Relaxed structures from a DFT study of B on C's site next to O on C's site in SiC (P63mc); 4H polytype, on the C site with 4 Si at 1.89 Å and the C site with 4 Si at 1.88 to 1.90 Å

They can include metastable forms, forms that only their symmetry keeps from distorting, and reference structures, such as a clean host or a free molecule. Many lattices were held, and may come from another functional. Learned potentials proposed many of the starting structures, and made any amorphous part.

A supercell with the defect (1 B, 78 C, 1 O and 80 Si atoms, charge +1), relaxed in r2SCAN:
160
Lattice="-6.1558 10.6622 0 7.6948 -2.6655 -10.0772 -12.3116 -5.3311 0" pbc="T T T"
Si -6.159 0.001 -10.076
Si -3.077 0.001 -10.075
Si 0.004 0 -10.076
Si -4.614 2.665 -10.073
Si -1.537 2.664 -10.073
Si 1.54 2.667 -10.074
Si -3.077 5.334 -10.073
Si 0 5.334 -10.071
Si 3.075 5.333 -10.072
C -6.169 -5.299 -8.191
C -3.062 -5.297 -8.192
C -7.691 -2.667 -8.187
C -4.617 -2.659 -8.192
C -1.541 -2.657 -8.189
C 1.525 -2.667 -8.189
C 4.581 -2.669 -8.188
C -9.216 -0.023 -8.183
C -6.152 0 -8.188
C -3.077 -0.001 -8.189
C 0.003 0.002 -8.189
C 3.082 -0.001 -8.187
B -10.773 2.645 -8.158
C -7.661 2.664 -8.187
C -4.605 2.664 -8.189
C -1.541 2.656 -8.188
C 1.541 2.666 -8.187
C -6.162 5.33 -8.186
C -3.085 5.329 -8.187
C -0.02 5.306 -8.184
Si -4.617 -6.201 -7.82
Si -0.007 -3.553 -7.561
Si -6.157 -3.536 -7.57
Si -3.077 -3.532 -7.569
Si -7.691 -0.895 -7.562
Si -4.616 -0.883 -7.561
Si -1.536 -0.883 -7.561
Si 1.539 -0.89 -7.562
Si 4.616 -0.9 -7.569
Si -9.194 1.758 -7.555
Si -6.14 1.778 -7.56
Si -3.074 1.775 -7.559
Si 0.002 1.778 -7.56
Si 3.078 1.778 -7.562
Si -7.695 4.432 -7.568
Si -4.62 4.44 -7.56
Si -1.547 4.431 -7.561
Si 1.538 4.447 -7.561
Si -3.097 7.107 -7.561
Si -0.042 7.088 -7.556
C -7.657 -6.229 -5.667
C -9.229 -3.556 -5.666
C -6.137 -3.573 -5.666
C -3.1 -3.574 -5.668
C -10.774 -0.884 -5.662
C -7.689 -0.892 -5.663
C -4.617 -0.89 -5.666
C -1.542 -0.895 -5.667
C 1.548 -0.891 -5.667
C -6.154 1.777 -5.662
C -3.079 1.777 -5.665
C 0 1.776 -5.666
C -7.734 4.434 -5.665
C -4.631 4.441 -5.664
C -1.546 4.446 -5.665
C -6.163 7.106 -5.665
C -3.084 7.108 -5.664
C -12.325 1.788 -5.642
C -9.221 1.786 -5.642
O -10.774 4.477 -5.491
Si -9.23 -5.329 -5.041
Si -6.211 -5.295 -4.992
Si -7.7 -2.666 -5.035
Si -4.617 -2.654 -5.029
Si -1.536 -2.665 -5.036
Si -9.232 -0.011 -5.029
Si -6.153 0.001 -5.036
Si -3.078 0.001 -5.041
Si 0.003 -0.001 -5.041
Si -10.773 2.576 -5.015
Si -7.684 2.656 -5.022
Si -4.615 2.664 -5.037
Si -1.539 2.667 -5.042
Si 1.538 2.666 -5.044
Si -6.16 5.334 -5.035
Si -3.085 5.331 -5.039
Si -0.005 5.322 -5.031
Si -9.179 5.369 -4.992
Si -4.619 7.996 -5.038
Si -1.552 7.986 -5.023
C -9.227 -5.335 -3.159
C -10.77 -2.664 -3.159
C -7.692 -2.668 -3.151
C -3.082 -0.002 -3.158
C 0 -0.001 -3.157
C -10.772 2.676 -3.16
C -4.617 2.665 -3.15
C -1.54 2.668 -3.158
C -6.16 5.33 -3.15
C -3.081 5.331 -3.152
C -7.7 7.994 -3.154
C -4.618 7.995 -3.154
C -4.617 -2.665 -3.148
C -12.313 -0.001 -3.147
C -9.232 -0.002 -3.146
C -6.156 -0.001 -3.15
C -13.856 2.666 -3.143
C -7.69 2.666 -3.142
C -12.302 5.326 -3.147
C -9.243 5.327 -3.147
Si -10.767 -4.442 -2.534
Si -7.703 -4.44 -2.512
Si -12.312 -1.781 -2.527
Si -9.233 -1.779 -2.521
Si -6.156 -1.774 -2.514
Si -3.076 -1.773 -2.515
Si -13.855 0.885 -2.516
Si -10.772 0.878 -2.517
Si -7.691 0.886 -2.514
Si -4.616 0.888 -2.518
Si -1.544 0.89 -2.533
Si -12.321 3.546 -2.51
Si -9.224 3.546 -2.509
Si -15.396 3.553 -2.514
Si -6.15 3.554 -2.512
Si -3.078 3.554 -2.524
Si -10.771 6.231 -2.504
Si -7.686 6.225 -2.51
Si -4.617 6.221 -2.517
Si -6.156 8.883 -2.523
C -10.757 -4.435 -0.653
C -1.552 0.896 -0.652
C -12.31 -1.776 -0.631
C -9.226 -1.772 -0.627
C -6.156 -1.777 -0.622
C -13.852 0.889 -0.624
C -10.772 0.892 -0.627
C -7.694 0.89 -0.623
C -4.619 0.888 -0.625
C -15.391 3.555 -0.622
C -12.31 3.554 -0.624
C -9.233 3.554 -0.624
C -6.154 3.555 -0.621
C -3.082 3.559 -0.628
C -13.844 6.217 -0.625
C -10.77 6.22 -0.622
C -7.697 6.218 -0.623
C -4.617 6.221 -0.624
C -9.234 8.886 -0.623
C -6.157 8.878 -0.638
Si -10.763 -2.664 -0.035
Si -7.692 -2.666 0.001
Si -12.313 0.003 -0.007
Si -9.231 0.005 -0.002
Si -6.157 0 0.001
Si -3.08 0.001 -0.002
Si 0 0.009 -0.033
Si -4.618 2.663 -0.001
Si -1.547 2.668 -0.036
Si -15.389 5.331 0
Si -3.08 5.335 -0.001
